Relaxed structures: CuCdAlTe3

In CuCdAlTe3, every Cu atom was replaced by Li or Au. Each began in the structure of CuCdAlTe3, and the atoms and the lattice relaxed within its symmetry.

CuCdAlTe3 (Cm), relaxed in WC (Quantum ESPRESSO):
{"group": "Cm", "cell": {"a": 14.431, "b": 4.348, "c": 6.195, "beta": 115.3}, "sites": [["Al", "2a", 0.1598, 0.5, 0.6326], ["Cd", "2a", 0.332, 0, 0.3155], ["Cu", "2a", 0.0001, 0, 0.9992], ["Te", "2a", 0.0037, 0.5, 0.2163], ["Te", "2a", 0.151, 0, 0.8802], ["Te", "2a", 0.3357, 0.5, 0.605]]}

CuCdAlTe3 (Cm), relaxed in GAM (VASP):
{"group": "Cm", "cell": {"a": 14.952, "b": 4.493, "c": 6.434, "beta": 115.35}, "sites": [["Al", "2a", 0.1599, 0.5, 0.6301], ["Cd", "2a", 0.332, 0, 0.3162], ["Cu", "2a", 0.0003, 0, 0.0032], ["Te", "2a", 0.0062, 0.5, 0.2264], ["Te", "2a", 0.1523, 0, 0.8709], ["Te", "2a", 0.3316, 0.5, 0.6019]]}

CuCdAlTe3 (Cm), relaxed in HISS (our DFT code):
{"group": "Cm", "cell": {"a": 14.503, "b": 4.357, "c": 6.238, "beta": 115.35}, "sites": [["Al", "2a", 0.1597, 0.5, 0.6325], ["Cd", "2a", 0.3323, 0, 0.3164], ["Cu", "2a", 0.4999, 0.5, 0.9984], ["Te", "2a", 0.0046, 0.5, 0.2245], ["Te", "2a", 0.1533, 0, 0.877], ["Te", "2a", 0.3325, 0.5, 0.5999]]}

LiCdAlTe3 (Cm), relaxed in WC (Quantum ESPRESSO):
{"group": "Cm", "cell": {"a": 14.722, "b": 4.389, "c": 6.379, "beta": 115.52}, "sites": [["Al", "2a", 0.1608, 0.5, 0.6321], ["Cd", "2a", 0.3304, 0, 0.3145], ["Li", "2a", 0.4999, 0.5, 0.998], ["Te", "2a", 0.0036, 0.5, 0.2395], ["Te", "2a", 0.1587, 0, 0.8768], ["Te", "2a", 0.329, 0.5, 0.5878]]}

LiCdAlTe3 (Cm), relaxed in GAM (VASP):
{"group": "Cm", "cell": {"a": 15.213, "b": 4.521, "c": 6.605, "beta": 115.56}, "sites": [["Al", "2a", 0.3394, 0, 0.37], ["Cd", "2a", 0.169, 0.5, 0.6844], ["Li", "2a", 0.0001, 0, 0.0006], ["Te", "2a", 0.1748, 0, 0.4136], ["Te", "2a", 0.3406, 0.5, 0.1306], ["Te", "2a", 0.4939, 0, 0.7521]]}

LiCdAlTe3 (Cm), relaxed in HISS (our DFT code):
{"group": "Cm", "cell": {"a": 14.783, "b": 4.386, "c": 6.41, "beta": 115.57}, "sites": [["Al", "2a", 0.1607, 0.5, 0.6326], ["Cd", "2a", 0.3311, 0, 0.3155], ["Li", "2a", 0.4994, 0.5, 0.9959], ["Te", "2a", 0.0046, 0.5, 0.245], ["Te", "2a", 0.1601, 0, 0.8749], ["Te", "2a", 0.3264, 0.5, 0.5849]]}

AuCdAlTe3 (Cm), relaxed in WC (Quantum ESPRESSO):
{"group": "Cm", "cell": {"a": 14.728, "b": 4.464, "c": 6.342, "beta": 115.5}, "sites": [["Al", "2a", 0.1614, 0.5, 0.6896], ["Au", "2a", 0.0027, 0, 0.0052], ["Cd", "2a", 0.3282, 0, 0.3395], ["Te", "2a", 0.0015, 0.5, 0.7653], ["Te", "2a", 0.1587, 0, 0.4434], ["Te", "2a", 0.3297, 0.5, 0.073]]}

AuCdAlTe3 (Cm), relaxed in GAM (VASP):
{"group": "Cm", "cell": {"a": 15.263, "b": 4.593, "c": 6.566, "beta": 115.23}, "sites": [["Al", "2a", 0.3404, 0, 0.3755], ["Au", "2a", 0.4877, 0.5, 0.98], ["Cd", "2a", 0.1745, 0.5, 0.6848], ["Te", "2a", 0.1752, 0, 0.4153], ["Te", "2a", 0.342, 0.5, 0.138], ["Te", "2a", 0.498, 0, 0.7576]]}

AuCdAlTe3 (Cm), relaxed in HISS (our DFT code):
{"group": "Cm", "cell": {"a": 14.738, "b": 4.451, "c": 6.36, "beta": 115.55}, "sites": [["Al", "2a", 0.161, 0.5, 0.6336], ["Au", "2a", 0.0022, 0, 0.999], ["Cd", "2a", 0.3295, 0, 0.3178], ["Te", "2a", 0.0029, 0.5, 0.2415], ["Te", "2a", 0.1595, 0, 0.8726], ["Te", "2a", 0.3272, 0.5, 0.5842]]}
